Relaxed point defects in GaAlTe2 (R3m)

Each is one defect in a periodic cell, named by the atoms that it adds and removes. Nearby atoms may have rearranged, and its site needn't be the most stable one. Unless it was free, the lattice is the bulk crystal's, which may come from another functional.

One interstitial Al atom (Al13Ga12Te24, charge +3), relaxed in r2SCAN+rVV10:
49
Lattice="-8.1487 2.3523 -8.56 -2.0372 -8.2331 -8.56 -10.1858 1.1762 8.56" pbc="T T T"
Al -10.18 -5.886 -14.552
Te -10.174 -3.528 -13.321
Te -10.184 -5.872 -9.816
Te -6.136 -5.899 -9.834
Te -8.178 -2.354 -9.832
Te -12.219 -2.299 -9.697
Ga -4.092 -4.75 -8.555
Ga -6.153 -1.158 -8.564
Ga -12.274 -4.92 -8.509
Ga -16.291 -4.702 -8.527
Ga -8.134 -4.689 -8.516
Ga -20.139 -4.572 -8.494
Ga -14.362 -1.239 -8.405
Ga -10.094 -1.234 -8.382
Al -4.09 -4.897 -6.083
Al -6.27 -1.094 -6.088
Al -16.295 -4.699 -6.041
Al -12.225 -4.662 -6.013
Al -8.116 -4.681 -6.032
Al -14.289 -1.202 -5.936
Al -10.172 -1.186 -5.912
Te -4.055 -2.351 -5.097
Te -14.249 -5.875 -4.774
Te -10.174 -5.881 -4.844
Te -6.096 1.177 -4.755
Te -6.119 -5.853 -4.69
Te -16.33 -2.378 -4.73
Te -12.227 -2.362 -4.728
Te -8.122 -2.365 -4.695
Te -14.258 1.161 -4.729
Te -10.155 1.187 -4.732
Al -4.053 -2.337 -2.43
Te -12.209 -4.685 -1.285
Te -8.157 -4.71 -1.254
Te -10.205 -1.196 -1.301
Te -12.256 2.344 -1.308
Te -16.274 2.359 -1.297
Te -14.296 -1.198 -1.206
Te -6.062 -1.203 -1.121
Te -2.068 -1.182 -1.088
Ga -10.181 -3.519 0.035
Ga -12.239 -0.006 -0.02
Ga -8.349 0.071 0.05
Ga -4.083 0.125 0.184
Al -12.057 0.091 2.445
Al -10.175 -3.534 2.519
Al -8.101 -0.029 2.545
Al -4.07 0.021 2.654
Te -10.163 -1.179 3.779

One interstitial Al atom (Al13Ga12Te24, charge -1), loosely relaxed in r2SCAN+rVV10:
49
Lattice="-8.1487 2.3523 -8.56 -2.0372 -8.2331 -8.56 -10.1858 1.1762 8.56" pbc="T T T"
Ga -10.151 -5.883 -17.067
Al -10.135 -5.903 -14.585
Te -10.197 -3.524 -13.42
Te -12.193 -2.307 -9.803
Te -6.079 -5.855 -9.718
Te -10.14 -5.808 -9.73
Te -8.088 -2.384 -9.678
Ga -16.29 -4.703 -8.551
Ga -12.324 -4.743 -8.627
Ga -14.214 -1.145 -8.521
Ga -10.181 -1.12 -8.474
Al -6.63 -3.939 -7.861
Ga -9.584 -3.976 -7.726
Al -12.054 -4.618 -6.167
Al -16.273 -4.739 -6.07
Al -4.22 -4.608 -6.127
Al -6.057 -1.412 -6.058
Al -10.122 -1.311 -6.013
Al -14.243 -1.192 -6.045
Al -8.032 -4.691 -5.797
Te -14.167 -5.844 -4.886
Te -10.185 -5.927 -4.757
Te -16.281 -2.386 -4.805
Te -12.222 -2.36 -4.768
Te -10.109 1.113 -4.763
Te -6.058 1.107 -4.841
Te -14.233 1.154 -4.79
Te -3.97 -2.35 -4.734
Te -5.993 -5.975 -4.647
Te -8.095 -2.305 -4.588
Te -12.066 -4.759 -1.312
Te -8.07 -4.691 -1.25
Te -12.298 2.282 -1.312
Te -16.29 2.379 -1.27
Te -14.216 -1.206 -1.249
Te -10.138 -1.172 -1.235
Te -6.063 -1.131 -1.188
Te -2.018 -1.129 -1.23
Ga -14.083 -3.607 -0.018
Ga -10.111 -3.536 0.022
Ga -12.194 -0.021 0.03
Ga -8.128 0.062 0.044
Ga -4.028 0.038 0.105
Ga -16.18 0.072 0.063
Al -10.175 -3.568 2.498
Al -12.173 0.015 2.507
Al -8.117 -0.014 2.514
Al -3.991 -0.042 2.579
Te -10.148 -1.211 3.752

One interstitial Al atom (Al13Ga12Te24, charge -3), relaxed in r2SCAN+rVV10:
49
Lattice="-8.1487 2.3523 -8.56 -2.0372 -8.2331 -8.56 -10.1858 1.1762 8.56" pbc="T T T"
Al -10.091 -5.844 -14.638
Te -10.145 -3.475 -13.435
Te -10.115 -5.868 -9.889
Te -8.078 -2.383 -9.877
Te -6.082 -5.802 -9.842
Te -12.253 -2.311 -9.573
Ga -16.278 -4.756 -8.584
Ga -20.339 -4.696 -8.568
Ga -12.172 -4.756 -8.519
Ga -8.139 -4.698 -8.539
Ga -10.076 -1.16 -8.525
Al -14.218 -2.698 -7.287
Al -12.907 -0.325 -7.328
Al -16.007 -4.596 -6.166
Al -12.275 -4.669 -6.058
Al -8.15 -4.674 -6.054
Al -4.062 -4.699 -6.098
Al -6.12 -1.144 -6.104
Al -10.349 -1.007 -6.099
Te -6.086 -5.859 -4.854
Te -16.24 -2.32 -4.874
Te -12.236 -2.344 -4.86
Te -8.153 -2.298 -4.877
Te -4.072 -2.341 -4.863
Te -14.211 1.175 -4.891
Te -5.978 1.22 -4.926
Te -10.161 -5.852 -4.797
Te -14.213 -5.946 -4.748
Te -10.043 1.252 -4.722
Te -12.224 -4.71 -1.306
Te -10.139 -1.164 -1.264
Te -2.001 -1.167 -1.273
Te -14.199 -1.145 -1.288
Te -16.304 2.339 -1.333
Te -12.167 2.345 -1.304
Te -8.022 -4.657 -1.054
Te -6.021 -1.197 -1.003
Ga -14.225 -3.495 -0.017
Ga -10.184 -3.532 0.013
Ga -16.267 0.004 -0.029
Ga -12.167 0.021 -0.002
Ga -8.127 0.051 0.053
Ga -3.95 0.095 0.06
Ga -7.45 -2.728 1.35
Al -10.049 -3.449 2.462
Al -3.971 -0.104 2.502
Al -12.19 0.008 2.483
Al -8.114 -0.015 2.519
Te -10.192 -1.14 3.783

One interstitial Al atom (Al13Ga12Te24, charge +2, atomic moments summing to 0.5 μB), relaxed in r2SCAN+rVV10:
49
Lattice="-8.1487 2.3523 -8.56 -2.0372 -8.2331 -8.56 -10.1858 1.1762 8.56" pbc="T T T"
Al -10.163 -5.879 -14.549
Te -10.174 -3.52 -13.321
Te -10.173 -5.872 -9.82
Te -6.139 -5.892 -9.825
Te -8.177 -2.359 -9.82
Te -12.232 -2.359 -9.703
Ga -4.087 -4.749 -8.567
Ga -6.152 -1.159 -8.568
Ga -12.228 -4.939 -8.461
Ga -16.278 -4.712 -8.526
Ga -8.145 -4.695 -8.511
Ga -20.17 -4.596 -8.474
Ga -14.34 -1.216 -8.433
Ga -10.126 -1.23 -8.42
Al -4.083 -4.887 -6.102
Al -6.258 -1.099 -6.1
Al -16.287 -4.71 -6.041
Al -12.206 -4.724 -5.982
Al -8.136 -4.697 -6.025
Al -14.282 -1.192 -5.964
Al -10.181 -1.193 -5.946
Te -4.052 -2.352 -5.154
Te -16.327 -2.374 -4.756
Te -14.274 1.17 -4.752
Te -10.166 1.183 -4.759
Te -14.259 -5.888 -4.745
Te -10.155 -5.865 -4.734
Te -6.111 -5.859 -4.716
Te -12.231 -2.369 -4.748
Te -8.126 -2.365 -4.719
Te -6.091 1.168 -4.748
Al -4.068 -2.342 -2.425
Te -12.199 -4.692 -1.268
Te -10.19 -1.182 -1.293
Te -12.225 2.348 -1.284
Te -16.272 2.362 -1.279
Te -8.156 -4.709 -1.236
Te -14.289 -1.194 -1.205
Te -6.128 -1.171 -1.137
Te -2.019 -1.159 -1.093
Ga -10.182 -3.503 0.036
Ga -12.214 0 -0.027
Ga -8.359 0.111 0.103
Ga -4.094 0.094 0.141
Al -12.041 0.096 2.436
Al -10.18 -3.513 2.52
Al -8.16 0.022 2.58
Al -4.083 0.016 2.615
Te -10.186 -1.18 3.826

One interstitial Al atom (Al13Ga12Te24, charge -2, atomic moments summing to 0.4 μB), loosely relaxed in r2SCAN+rVV10:
49
Lattice="-8.1487 2.3523 -8.56 -2.0372 -8.2331 -8.56 -10.1858 1.1762 8.56" pbc="T T T"
Al -10.132 -5.854 -14.642
Te -10.149 -3.49 -13.421
Te -10.133 -5.86 -9.874
Te -8.084 -2.381 -9.876
Te -6.082 -5.783 -9.85
Te -12.271 -2.335 -9.572
Ga -16.26 -4.768 -8.554
Ga -20.345 -4.702 -8.572
Ga -12.175 -4.771 -8.508
Ga -8.14 -4.693 -8.54
Ga -10.106 -1.15 -8.533
Al -12.912 -0.255 -7.377
Al -14.212 -2.58 -7.332
Al -16.164 -4.681 -6.104
Al -8.137 -4.681 -6.052
Al -4.044 -4.679 -6.094
Al -6.105 -1.178 -6.095
Al -10.28 -1.068 -6.087
Al -12.193 -4.72 -6.038
Te -12.265 -2.358 -4.943
Te -16.193 -2.339 -4.939
Te -14.182 1.187 -4.928
Te -6.047 1.179 -4.877
Te -14.216 -5.911 -4.774
Te -10.13 -5.871 -4.761
Te -6.068 -5.829 -4.827
Te -8.145 -2.315 -4.845
Te -4.046 -2.331 -4.837
Te -10.081 1.227 -4.739
Te -12.225 -4.715 -1.307
Te -10.142 -1.174 -1.27
Te -2.004 -1.167 -1.292
Te -14.193 -1.14 -1.285
Te -16.28 2.335 -1.294
Te -12.169 2.339 -1.291
Te -8.022 -4.677 -1.041
Te -6.021 -1.156 -1.027
Ga -14.221 -3.489 -0.016
Ga -10.193 -3.536 0.018
Ga -16.267 -0.015 -0.019
Ga -12.16 0.011 0.008
Ga -8.141 0.059 0.049
Ga -3.932 0.12 0.043
Ga -7.457 -2.673 1.298
Al -10.075 -3.474 2.474
Al -12.171 0.009 2.493
Al -8.109 -0.008 2.519
Al -3.961 -0.018 2.501
Te -10.169 -1.156 3.79

One interstitial Te atom (Al12Ga12Te25, charge +2), loosely relaxed in r2SCAN+rVV10:
49
Lattice="-8.1487 2.3523 -8.56 -2.0372 -8.2331 -8.56 -10.1858 1.1762 8.56" pbc="T T T"
Al -10.1 -5.977 -14.624
Te -10.135 -3.636 -13.416
Te -8.493 -2.534 -10.274
Te -10.251 -5.937 -9.855
Te -6.07 -5.85 -9.763
Te -12.267 -2.395 -9.787
Ga -8.216 -4.699 -8.629
Ga -10.184 -1.223 -8.604
Ga -20.336 -4.702 -8.531
Ga -16.228 -4.718 -8.452
Ga -12.21 -4.724 -8.502
Ga -14.269 -1.176 -8.545
Ga -4 -4.87 -8.429
Te -6.048 -2.243 -7.297
Al -8.112 -4.676 -6.127
Al -10.089 -1.192 -6.101
Al -14.197 -1.143 -6.075
Al -16.195 -4.721 -5.964
Al -12.177 -4.707 -6.033
Al -4.023 -4.682 -5.957
Te -10.115 -5.892 -4.866
Al -5.867 -1.2 -4.888
Te -6.105 -5.885 -4.844
Te -16.194 -2.336 -4.786
Te -12.149 -2.329 -4.841
Te -10.13 1.142 -4.847
Te -14.176 1.175 -4.785
Te -14.166 -5.831 -4.657
Te -8.212 -2.435 -4.597
Te -6.021 1.348 -4.562
Te -3.68 -2.521 -4.378
Te -16.238 2.594 -1.421
Te -6.096 -1.193 -1.307
Te -12.181 -4.713 -1.241
Te -8.151 -4.74 -1.218
Te -10.26 -1.194 -1.212
Te -1.983 -1.174 -1.219
Te -12.208 2.342 -1.22
Ga -16.717 0.134 -1.031
Te -14.255 -1.129 -0.876
Ga -8.145 -0.029 -0.019
Ga -4.07 -0.014 0.003
Ga -10.166 -3.543 0.072
Ga -12.073 0.139 0.221
Al -10.127 -3.552 2.542
Al -8.038 -0.02 2.464
Al -4.024 -0.013 2.478
Al -12.105 0.042 2.708
Te -10.026 -1.187 3.784

One interstitial Te atom (Al12Ga12Te25, charge +4), relaxed in r2SCAN+rVV10:
49
Lattice="-8.1487 2.3523 -8.56 -2.0372 -8.2331 -8.56 -10.1858 1.1762 8.56" pbc="T T T"
Al -10.174 -5.858 -14.604
Te -10.243 -3.506 -13.344
Te -10.216 -5.95 -9.894
Te -6.128 -5.896 -9.909
Te -8.192 -2.331 -9.906
Te -12.255 -2.383 -9.444
Ga -8.185 -4.707 -8.692
Ga -16.299 -4.87 -8.507
Ga -12.197 -4.906 -8.488
Ga -20.314 -4.662 -8.534
Ga -10.058 -1.086 -8.537
Ga -14.213 -1.232 -7.986
Al -8.24 -4.699 -6.226
Al -3.992 -4.727 -6.247
Al -6.132 -1.1 -6.237
Al -16.315 -4.703 -5.99
Al -12.201 -4.68 -5.974
Al -10.32 -1.101 -6.032
Al -14.275 -1.197 -5.557
Te -6.12 -5.821 -5.039
Te -4.087 -2.351 -5.041
Te -8.17 -2.319 -5.028
Te -14.246 -5.888 -4.796
Te -10.143 -5.861 -4.797
Te -6.129 1.129 -4.802
Te -10.178 1.205 -4.766
Te -16.414 -2.421 -4.637
Te -12.133 -2.398 -4.613
Te -14.27 1.263 -4.61
Te -6.088 -3.545 -2.885
Te -14.251 -1.179 -1.352
Te -12.155 -4.73 -1.337
Te -10.169 -1.202 -1.288
Te -16.296 2.408 -1.326
Te -2 -1.125 -1.244
Te -12.213 2.314 -1.237
Te -8.049 -4.668 -0.899
Te -6.054 -1.29 -0.869
Ga -14.227 -3.547 -0.152
Ga -16.302 0.019 -0.142
Ga -12.246 -0.069 -0.033
Ga -3.93 0.128 0.043
Ga -10.309 -3.463 0.075
Ga -8.268 0.018 0.073
Al -12.104 0.045 2.465
Al -10.197 -3.524 2.585
Al -4.113 -0.11 2.566
Al -8.138 -0.007 2.58
Te -10.183 -1.165 3.82

One interstitial Te atom (Al12Ga12Te25, charge -2), loosely relaxed in r2SCAN+rVV10:
49
Lattice="-8.1487 2.3523 -8.56 -2.0372 -8.2331 -8.56 -10.1858 1.1762 8.56" pbc="T T T"
Al -10.432 -6.048 -13.482
Te -10.274 -3.417 -13.084
Te -12.412 -2.483 -9.887
Te -10.202 -5.895 -9.83
Te -6.115 -5.948 -9.759
Te -8.227 -2.31 -9.756
Ga -10.429 -1.102 -8.71
Ga -16.353 -4.782 -8.59
Ga -12.288 -4.773 -8.578
Ga -4.017 -4.807 -8.559
Ga -8.151 -4.696 -8.591
Ga -14.357 -1.249 -8.552
Ga -19.062 -3.923 -7.962
Te -8.975 1.729 -7.323
Al -10.296 -0.972 -6.196
Al -12.306 -4.771 -6.116
Al -8.238 -4.752 -6.139
Al -4.099 -4.826 -6.094
Al -16.55 -4.716 -6.12
Al -14.343 -1.236 -6.092
Al -6.239 -1.079 -6.117
Te -6.19 -6.015 -4.969
Te -4.241 -2.431 -4.959
Te -8.289 -2.334 -4.987
Te -14.341 1.15 -4.955
Te -14.369 -5.931 -4.922
Te -10.26 -5.927 -4.853
Te -12.296 -2.419 -4.918
Te -16.368 -2.41 -4.822
Te -6.022 1.046 -4.487
Te -10.653 0.908 -4.266
Te -2.376 -1.381 -1.742
Te -12.23 -4.703 -1.366
Te -16.282 2.389 -1.434
Te -8.239 -4.741 -1.251
Te -6.29 -1.265 -1.264
Te -10.265 -1.148 -1.313
Te -14.389 -1.232 -1.218
Te -12.269 2.276 -1.235
Ga -10.3 -3.476 -0.053
Ga -4.08 -0.218 -0.139
Ga -12.325 -0.081 0.004
Ga -8.254 -0.025 -0.007
Ga -16.382 0.174 -0.025
Al -10.317 -3.837 2.395
Al -3.934 -0.188 2.361
Al -12.305 -0.092 2.48
Al -8.276 -0.052 2.456
Te -10.264 -1.315 3.664

One interstitial Te atom (Al12Ga12Te25, charge -4), loosely relaxed in r2SCAN+rVV10:
49
Lattice="-8.1487 2.3523 -8.56 -2.0372 -8.2331 -8.56 -10.1858 1.1762 8.56" pbc="T T T"
Ga -10.206 -5.881 -17.063
Al -10.257 -5.949 -14.607
Te -10.307 -3.606 -13.412
Te -10.264 -5.564 -10.154
Te -12.318 -2.297 -9.769
Te -8.206 -2.392 -9.663
Te -6.239 -5.929 -9.644
Ga -12.144 -4.635 -8.511
Ga -10.283 -1.19 -8.466
Ga -6.232 -1.107 -8.462
Ga -8.359 -4.829 -8.433
Ga -4.183 -4.772 -8.412
Ga -16.389 -4.685 -8.43
Ga -14.268 -1.009 -8.305
Al -16.365 -4.734 -5.969
Al -12.167 -4.741 -6.033
Al -4.186 -4.732 -5.964
Al -10.384 -1.143 -5.986
Al -6.315 -1.13 -6.009
Al -8.325 -4.769 -5.927
Al -14.465 -0.869 -5.799
Te -10.294 1.233 -4.904
Te -14.277 -5.91 -4.844
Te -12.352 -2.444 -4.802
Te -8.328 -2.323 -4.788
Te -4.292 -2.322 -4.841
Te -6.229 -5.812 -4.679
Te -16.397 -2.437 -4.711
Te -6.181 1.177 -4.714
Te -10.312 -5.961 -4.645
Te -13.778 0.913 -4.011
Te -10.32 -1.172 -1.33
Te -6.137 -1.17 -1.338
Te -16.325 2.369 -1.259
Te -12.342 -4.702 -1.193
Te -2.131 -1.15 -1.104
Te -8.209 -4.627 -1.003
Te -14.335 -1.191 -1.006
Te -12.232 2.357 -0.996
Ga -8.23 0.262 -0.286
Ga -10.322 -3.428 0.217
Ga -12.181 -0.068 0.205
Ga -4.226 -0.061 0.227
Al -7.183 0.769 1.907
Te -8.295 -1.581 1.997
Al -10.258 -3.313 2.742
Al -12.199 -0.154 2.712
Al -4.722 0.094 2.654
Te -10.875 -1.449 4.496

One interstitial Te atom (Al12Ga12Te25, charge +3, atomic moments summing to 0.6 μB), relaxed in r2SCAN+rVV10:
49
Lattice="-8.1487 2.3523 -8.56 -2.0372 -8.2331 -8.56 -10.1858 1.1762 8.56" pbc="T T T"
Al -10.191 -5.858 -14.605
Te -10.256 -3.506 -13.337
Te -10.209 -5.968 -9.88
Te -6.133 -5.889 -9.898
Te -8.21 -2.332 -9.902
Te -12.232 -2.446 -9.459
Ga -8.193 -4.704 -8.675
Ga -16.302 -4.886 -8.465
Ga -20.334 -4.69 -8.538
Ga -10.104 -1.087 -8.545
Ga -12.176 -4.921 -8.436
Ga -14.203 -1.313 -8.023
Al -6.131 -1.085 -6.259
Al -8.25 -4.661 -6.212
Al -3.991 -4.692 -6.241
Al -10.327 -1.058 -6.068
Al -16.312 -4.724 -5.964
Al -12.185 -4.711 -5.944
Al -14.267 -1.215 -5.596
Te -8.192 -2.262 -5.062
Te -4.054 -2.297 -5.094
Te -6.122 -5.775 -5.03
Te -14.243 -5.895 -4.765
Te -10.114 -5.86 -4.751
Te -6.148 1.131 -4.79
Te -10.2 1.23 -4.75
Te -16.409 -2.419 -4.638
Te -12.118 -2.392 -4.631
Te -14.257 1.25 -4.637
Te -6.1 -3.484 -2.919
Te -14.241 -1.174 -1.357
Te -12.165 -4.739 -1.32
Te -10.147 -1.232 -1.283
Te -2.017 -1.129 -1.28
Te -16.292 2.402 -1.319
Te -12.198 2.335 -1.228
Te -8.092 -4.73 -0.859
Te -6.053 -1.332 -0.866
Ga -16.306 0.014 -0.155
Ga -14.226 -3.539 -0.144
Ga -12.213 -0.053 -0.063
Ga -3.937 0.113 0.035
Ga -10.3 -3.498 0.1
Ga -8.255 0.004 0.082
Al -12.085 0.069 2.425
Al -10.209 -3.521 2.598
Al -4.11 -0.069 2.555
Al -8.135 0.007 2.587
Te -10.185 -1.155 3.816

One interstitial Te atom (Al12Ga12Te25, charge -3, atomic moments summing to 0.4 μB), loosely relaxed in r2SCAN+rVV10:
49
Lattice="-8.1487 2.3523 -8.56 -2.0372 -8.2331 -8.56 -10.1858 1.1762 8.56" pbc="T T T"
Al -10.517 -6.113 -13.14
Te -10.278 -3.376 -13.11
Te -10.183 -5.881 -9.909
Te -12.403 -2.466 -9.902
Te -6.121 -5.933 -9.776
Te -8.222 -2.31 -9.764
Ga -10.418 -1.085 -8.707
Ga -16.341 -4.771 -8.595
Ga -12.276 -4.783 -8.62
Ga -4.034 -4.786 -8.561
Ga -8.147 -4.688 -8.577
Ga -19.089 -3.941 -7.866
Te -8.997 1.745 -7.088
Al -12.287 -4.821 -6.163
Al -10.293 -0.936 -6.201
Al -4.079 -4.811 -6.098
Al -16.491 -4.732 -6.127
Al -8.18 -4.726 -6.126
Al -14.338 -1.23 -6.119
Al -6.226 -1.057 -6.106
Te -6.149 -6.041 -4.991
Te -12.298 -2.46 -4.99
Te -4.252 -2.43 -4.957
Te -8.292 -2.306 -4.988
Te -14.374 1.174 -5.041
Te -14.323 -5.96 -4.938
Te -10.228 -5.906 -4.879
Te -16.35 -2.411 -4.844
Te -5.945 1.051 -4.527
Te -10.886 0.775 -4.231
Te -2.322 -1.346 -1.707
Te -16.325 2.405 -1.368
Te -12.241 -4.741 -1.315
Te -8.24 -4.744 -1.279
Te -6.286 -1.253 -1.289
Te -10.281 -1.171 -1.337
Te -12.272 2.274 -1.275
Te -14.392 -1.22 -1.249
Ga -4.079 -0.204 -0.153
Ga -8.275 -0.001 -0.054
Ga -6.212 -3.592 -0.017
Ga -10.286 -3.496 -0.043
Ga -12.327 -0.077 -0.015
Ga -16.379 0.155 -0.009
Al -3.879 -0.215 2.334
Al -10.317 -3.837 2.402
Al -8.314 -0.013 2.407
Al -12.319 -0.107 2.465
Te -10.262 -1.293 3.637

Ga in place of one Al atom (Al11Ga13Te24, charge -2), relaxed in r2SCAN+rVV10:
48
Lattice="-8.1487 2.3523 -8.56 -2.0372 -8.2331 -8.56 -10.1858 1.1762 8.56" pbc="T T T"
Te -10.179 -3.615 -13.477
Te -10.181 -5.838 -9.787
Te -6.102 -5.849 -9.758
Te -12.221 -2.323 -9.788
Te -8.147 -2.313 -9.738
Ga -16.344 -4.688 -8.483
Ga -12.221 -4.661 -8.512
Ga -8.146 -4.673 -8.5
Ga -4.103 -4.605 -8.461
Ga -14.247 -1.165 -8.495
Ga -10.164 -1.095 -8.47
Ga -6.144 -1.071 -8.453
Ga -2.028 -8.1 -8.42
Ga -8.12 0.826 -6.644
Al -16.374 -4.714 -6.001
Al -12.225 -4.669 -6.037
Al -8.12 -4.71 -6.026
Al -3.99 -4.695 -5.988
Al -14.259 -1.173 -6.02
Al -10.094 -1.096 -6.003
Al -6.153 -1.099 -5.98
Te -14.262 -5.851 -4.803
Te -10.182 -5.863 -4.787
Te -6.087 -5.886 -4.795
Te -4.071 -2.35 -4.758
Te -16.313 -2.329 -4.792
Te -12.21 -2.335 -4.801
Te -14.252 1.202 -4.81
Te -8.135 -2.402 -4.738
Te -10.183 1.202 -4.721
Te -6.089 1.191 -4.676
Te -2.046 -1.135 -1.257
Te -16.282 2.394 -1.272
Te -8.165 -4.671 -1.178
Te -12.236 -4.601 -1.176
Te -6.125 -1.152 -1.189
Te -14.275 -1.123 -1.236
Te -10.18 -1.11 -1.222
Te -12.237 2.387 -1.186
Ga -10.18 -3.437 0.099
Ga -12.245 0.017 0.062
Ga -4.049 0.014 0.055
Ga -8.153 0.056 0.059
Al -12.251 0.005 2.549
Al -8.162 0.016 2.533
Al -3.999 -0.018 2.533
Al -10.266 -3.513 2.575
Te -10.191 -1.137 3.797

Ga in place of one Al atom (Al11Ga13Te24, charge -4), loosely relaxed in r2SCAN+rVV10:
48
Lattice="-8.1487 2.3523 -8.56 -2.0372 -8.2331 -8.56 -10.1858 1.1762 8.56" pbc="T T T"
Te -10.206 -3.534 -13.287
Te -12.285 -2.418 -9.863
Te -8.18 -2.384 -9.751
Te -10.226 -5.9 -9.721
Te -6.149 -5.899 -9.749
Ga -12.292 -4.707 -8.496
Ga -8.168 -4.722 -8.461
Ga -4.096 -4.743 -8.468
Ga -14.302 -1.196 -8.512
Ga -10.295 -1.232 -8.475
Ga -6.154 -1.171 -8.473
Ga -16.423 -4.749 -8.409
Ga -8.299 2.258 -8.408
Ga -19.033 -3.953 -6.671
Al -13.378 -0.656 -6.309
Al -10.678 -0.814 -6.075
Al -4.079 -4.792 -5.988
Al -12.251 -4.682 -6.014
Al -8.098 -4.67 -5.993
Al -6.186 -1.15 -5.993
Al -12.159 1.843 -6.035
Al -16.379 -4.641 -5.94
Te -6.136 -6.001 -4.882
Te -16.153 -2.28 -4.89
Te -8.258 -2.312 -4.894
Te -14.254 -5.913 -4.786
Te -10.19 -5.881 -4.835
Te -4.136 -2.395 -4.804
Te -10.004 1.279 -4.771
Te -6.117 1.146 -4.727
Te -12.252 -2.448 -4.638
Te -14.357 1.198 -4.639
Te -6.201 -1.186 -1.286
Te -16.342 2.306 -1.255
Te -12.292 -4.726 -1.243
Te -14.305 -1.204 -1.176
Te -10.239 -1.199 -1.185
Te -2.14 -1.233 -1.24
Te -12.262 2.298 -1.185
Te -8.221 -4.748 -1.144
Ga -10.288 -3.613 0.145
Ga -4.174 -0.071 0.097
Ga -12.26 -0.034 0.095
Ga -8.191 -0.045 0.073
Al -10.163 -3.655 2.615
Al -12.257 -0.034 2.57
Al -8.155 -0.034 2.555
Te -10.206 -1.179 3.785

Ga in place of one Al atom (Al11Ga13Te24, charge -1, atomic moments summing to 0.5 μB), loosely relaxed in r2SCAN+rVV10:
48
Lattice="-8.1487 2.3523 -8.56 -2.0372 -8.2331 -8.56 -10.1858 1.1762 8.56" pbc="T T T"
Te -10.172 -3.67 -13.516
Te -10.186 -5.844 -9.777
Te -6.116 -5.844 -9.766
Te -12.204 -2.321 -9.775
Te -8.153 -2.302 -9.744
Ga -16.328 -4.68 -8.487
Ga -12.218 -4.665 -8.503
Ga -8.156 -4.667 -8.497
Ga -4.106 -4.639 -8.467
Ga -14.242 -1.164 -8.496
Ga -10.165 -1.095 -8.473
Ga -6.154 -1.076 -8.461
Ga -8.118 1.164 -6.498
Al -16.351 -4.704 -6.002
Al -12.219 -4.686 -6.029
Al -8.13 -4.694 -6.022
Al -3.997 -4.734 -5.997
Al -14.26 -1.174 -6.021
Al -10.134 -1.103 -5.986
Al -6.135 -1.108 -5.976
Te -14.261 -5.856 -4.788
Te -10.176 -5.866 -4.776
Te -6.099 -5.876 -4.782
Te -4.069 -2.367 -4.789
Te -16.299 -2.336 -4.775
Te -12.211 -2.342 -4.79
Te -14.248 1.197 -4.802
Te -8.139 -2.367 -4.737
Te -10.198 1.198 -4.705
Te -6.073 1.175 -4.658
Te -2.077 -1.153 -1.289
Te -16.264 2.379 -1.301
Te -8.15 -4.675 -1.191
Te -12.223 -4.629 -1.178
Te -6.128 -1.154 -1.188
Te -14.283 -1.126 -1.191
Te -10.191 -1.125 -1.22
Te -12.231 2.391 -1.19
Ga -12.223 -7.021 -0.057
Ga -10.162 -3.454 0.097
Ga -12.234 0.028 0.07
Ga -8.163 0.045 0.065
Ga -4.069 0.03 0.051
Al -8.166 0.008 2.542
Al -4.024 0.004 2.53
Al -10.247 -3.533 2.573
Al -12.23 0.007 2.552
Te -10.192 -1.159 3.809

Ga in place of one Te atom (Al12Ga13Te23, charge +1), relaxed in r2SCAN+rVV10:
48
Lattice="-8.1487 2.3523 -8.56 -2.0372 -8.2331 -8.56 -10.1858 1.1762 8.56" pbc="T T T"
Al -10.18 -5.881 -14.623
Te -10.155 -3.549 -13.333
Te -12.202 -2.412 -9.854
Te -6.045 -5.901 -9.839
Te -8.14 -2.381 -9.835
Ga -10.146 -5.684 -9.038
Ga -12.411 -4.801 -8.578
Ga -14.245 -1.244 -8.564
Ga -16.354 -4.735 -8.531
Ga -7.975 -4.723 -8.528
Ga -4.051 -4.734 -8.51
Ga -10.177 -1.23 -8.539
Ga -6.136 -1.207 -8.525
Ga -8.181 2.328 -8.542
Al -12.294 -4.662 -6.08
Al -8.007 -4.627 -6.05
Al -14.244 -1.162 -6.078
Al -10.163 -1.182 -6.052
Al -16.287 -4.7 -6.047
Al -4.055 -4.714 -6.02
Al -6.104 -1.166 -6.041
Te -10.157 -5.758 -4.852
Te -14.263 1.211 -4.862
Te -14.265 -5.879 -4.763
Te -4.073 -2.354 -4.773
Te -16.272 -2.337 -4.818
Te -12.222 -2.324 -4.799
Te -8.127 -2.312 -4.751
Te -10.17 1.172 -4.789
Te -6.104 1.192 -4.796
Te -6.069 -5.884 -4.723
Te -12.218 -4.722 -1.258
Te -12.33 2.302 -1.296
Te -8.158 -4.717 -1.249
Te -14.284 -1.213 -1.239
Te -10.216 -1.171 -1.226
Te -2.065 -1.228 -1.248
Te -6.141 -1.114 -1.228
Te -16.34 2.325 -1.243
Ga -10.199 -3.582 0.04
Ga -12.285 -0.022 0.047
Ga -4.055 0.006 0.036
Ga -8.208 -0.152 0.078
Al -10.179 -3.525 2.52
Al -12.245 0.018 2.527
Al -4.034 0.04 2.519
Al -8.146 0.123 2.569
Te -10.165 -1.148 3.731
